Relaxed point defects in ThN4Be4 (Cmmm)

Each is one defect in a periodic cell, named by the atoms that it adds and removes. Nearby atoms may have rearranged, and its site needn't be the most stable one. Unless it was free, the lattice is the bulk crystal's, which may come from another functional.

One N vacancy (Be48N47Th12), relaxed in r2SCAN:
107
Lattice="0 10.0605 0 6.2044 -5.0303 8.2973 0 0 -16.5946" pbc="T T T"
N 0 3.42 -16.585
N 0 8.515 -14.52
Be 1.035 2.571 -13.49
Be 1.032 7.571 -13.516
N 2.034 1.6 -12.467
N 0 3.42 -12.455
N 2.072 -1.617 -12.427
Th 2.082 5.046 -12.439
N 0 6.655 -12.444
Th 0 10.028 -12.303
Be 3.106 -2.515 -11.367
Be 1.034 2.514 -11.379
Be 3.097 2.512 -11.385
Be 1.039 7.524 -11.371
N 4.143 -1.599 -10.361
N 0 1.579 -10.374
N 4.13 1.582 -10.383
N 2.061 3.432 -10.382
N 2.074 6.612 -10.361
N 0 8.469 -10.365
Be 3.107 -2.518 -9.358
Be 5.17 -2.517 -9.364
Be 1.034 2.508 -9.366
Be 3.099 2.515 -9.376
Be 5.166 2.494 -9.372
Be 1.039 7.541 -9.356
N 2.08 -1.623 -8.288
Th 4.122 0.016 -8.305
N 2.068 1.609 -8.297
N 0 3.41 -8.298
N 4.132 3.413 -8.316
Th 2.065 5.022 -8.292
N 0 6.645 -8.293
N 4.17 6.63 -8.276
Th 0 10.057 -8.259
Be 5.17 -2.459 -7.253
Be 1.035 2.514 -7.229
Be 3.104 2.517 -7.229
Be 5.172 2.54 -7.227
Be 1.039 7.538 -7.226
Be 3.113 7.529 -7.225
N 4.164 -1.603 -6.223
N 0 1.58 -6.223
N 4.14 1.601 -6.223
N 2.066 3.442 -6.223
N 2.073 6.61 -6.223
N 0 8.473 -6.223
Be 5.17 -2.459 -5.193
Be 1.035 2.514 -5.217
Be 3.104 2.517 -5.217
Be 5.172 2.54 -5.219
Be 1.039 7.538 -5.22
Be 3.113 7.529 -5.221
N 2.08 -1.623 -4.158
Th 2.065 5.022 -4.154
N 0 6.645 -4.153
N 4.17 6.63 -4.17
Th 0 10.057 -4.187
Th 4.122 0.016 -4.141
N 2.068 1.609 -4.149
N 0 3.41 -4.148
N 4.132 3.413 -4.13
Be 3.107 -2.518 -3.088
Be 5.17 -2.517 -3.082
Be 1.034 2.508 -3.08
Be 3.099 2.515 -3.07
Be 5.166 2.494 -3.074
Be 1.039 7.541 -3.09
N 4.143 -1.599 -2.085
N 0 1.579 -2.072
N 4.13 1.582 -2.063
N 2.061 3.432 -2.064
N 2.074 6.612 -2.085
N 0 8.469 -2.081
Be 3.106 -2.515 -1.078
Be 5.171 -2.522 -1.069
Be 1.034 2.514 -1.067
Be 3.097 2.512 -1.061
Be 5.166 2.51 -1.059
Be 1.039 7.524 -1.075
Th 0 10.028 -0.143
N 2.072 -1.617 -0.019
Th 4.139 -0.009 0.005
N 2.034 1.6 0.021
N 4.124 3.407 0.009
Th 2.082 5.046 -0.007
N 4.137 6.639 0
N 0 6.655 -0.002
Be 1.035 2.571 1.044
Be 3.1 -2.513 1.068
Be 5.169 -2.516 1.068
Be 3.092 2.499 1.073
Be 5.166 2.508 1.071
Be 1.032 7.571 1.07
N 4.138 -1.589 2.074
N 4.131 1.58 2.074
N 2.041 3.427 2.074
N 2.064 6.631 2.074
Be 3.1 -2.513 3.08
Be 5.169 -2.516 3.08
Be 3.092 2.499 3.076
Be 5.166 2.508 3.078
Th 4.139 -0.009 4.143
N 4.124 3.407 4.139
N 4.137 6.639 4.149
Be 5.171 -2.522 5.217
Be 5.166 2.51 5.207
